Relaxed structures: P63/mmc Re(0001) on P21 Te2O5(001)

4 cells of Re(0001) on 1 of Te2O5(001), with [1-100] along [010]; the film is strained by −1.8% and −2.4% in the plane and +1.2% along its normal. The learned potential PET-MAD placed the film on the substrate, for up to three pairs of terminations. DFT then relaxed up to 6 Å on each side of the interface, with the rest of the substrate held and the rest of the film rigid, and the same atoms of each slab alone.

The interface (O30Re24Te12), relaxed in r2SCAN+rVV10:
66
Lattice="4.6808 0 0 0 5.3706 0 0 0 50.4" pbc="T T F"
O 1.762 0.84 7.416
Te 0.272 1.297 8.302
O 0.951 2.681 9.529
O 0.422 5.297 9.683
O 2.999 1.237 10.501
O 3.069 3.908 10.538
Te 1.829 2.623 11.213
Te 4.152 5.284 11.362
O 0.733 3.983 12.033
O 0.676 1.296 12.058
O 2.795 2.541 12.873
O 3.325 5.239 13.055
Te 2.35 1.25 14.234
O 3.993 1.565 15.07
O 1.652 2.97 15.168
Te 0.009 3.286 16.004
O 0.985 4.667 17.184
O 0.438 2.013 17.367
O 3.051 0.617 18.205
O 3.064 3.296 18.168
Te 1.836 4.66 18.836
Te 4.176 1.944 19.029
O 0.71 0.617 19.66
O 0.724 3.308 19.698
O 2.779 4.591 20.499
O 3.325 1.937 20.682
Te 2.35 3.318 21.861
O 3.993 3.634 22.698
O 1.652 5.039 22.795
Te 0.009 5.354 23.631
O 1.028 1.297 24.846
O 0.402 4.02 24.957
O 3.228 2.365 25.906
O 2.879 5.071 25.861
Te 1.825 1.201 26.542
Te 4.185 3.867 26.636
O 0.497 0.016 27.308
O 0.901 2.727 27.27
O 2.659 1.075 28.279
O 3.434 3.722 28.368
Te 2.35 4.925 29.525
O 4.455 1.886 30.594
Re 3.558 0.414 31.697
Re 1.257 1.804 31.902
Re 3.54 3.155 31.853
Re 1.183 4.467 31.979
Re 2.01 0.434 34.009
Re 4.322 1.782 34.024
Re 4.329 4.482 34.023
Re 1.983 3.117 34.068
Re 1.202 1.77 36.32
Re 3.55 3.128 36.329
Re 1.21 4.47 36.336
Re 3.546 0.437 36.364
Re 2.009 0.437 38.551
Re 4.349 1.78 38.551
Re 2.009 3.122 38.551
Re 4.349 4.465 38.551
Re 3.564 0.439 40.825
Re 1.223 1.782 40.825
Re 3.564 3.125 40.825
Re 1.223 4.467 40.825
Re 2.008 0.438 42.995
Re 4.348 1.781 42.995
Re 2.008 3.123 42.995
Re 4.348 4.466 42.995

The strained slab of P63/mmc Re(0001) alone (Re24), relaxed in r2SCAN+rVV10:
24
Lattice="4.6808 0 0 0 5.3706 0 0 0 25.6" pbc="T T F"
Re 3.574 0.342 7.253
Re 1.234 1.685 7.253
Re 3.574 3.027 7.253
Re 1.234 4.37 7.253
Re 2.025 0.342 9.388
Re 4.365 1.685 9.388
Re 2.025 3.027 9.388
Re 4.365 4.37 9.388
Re 3.577 0.342 11.71
Re 1.237 1.685 11.71
Re 3.577 3.027 11.71
Re 1.237 4.37 11.71
Re 2.042 0.342 13.923
Re 4.383 1.684 13.923
Re 2.042 3.027 13.923
Re 4.383 4.37 13.923
Re 3.597 0.344 16.197
Re 1.257 1.687 16.197
Re 3.597 3.029 16.197
Re 1.257 4.372 16.197
Re 2.042 0.343 18.368
Re 4.382 1.685 18.368
Re 2.042 3.028 18.368
Re 4.382 4.371 18.368
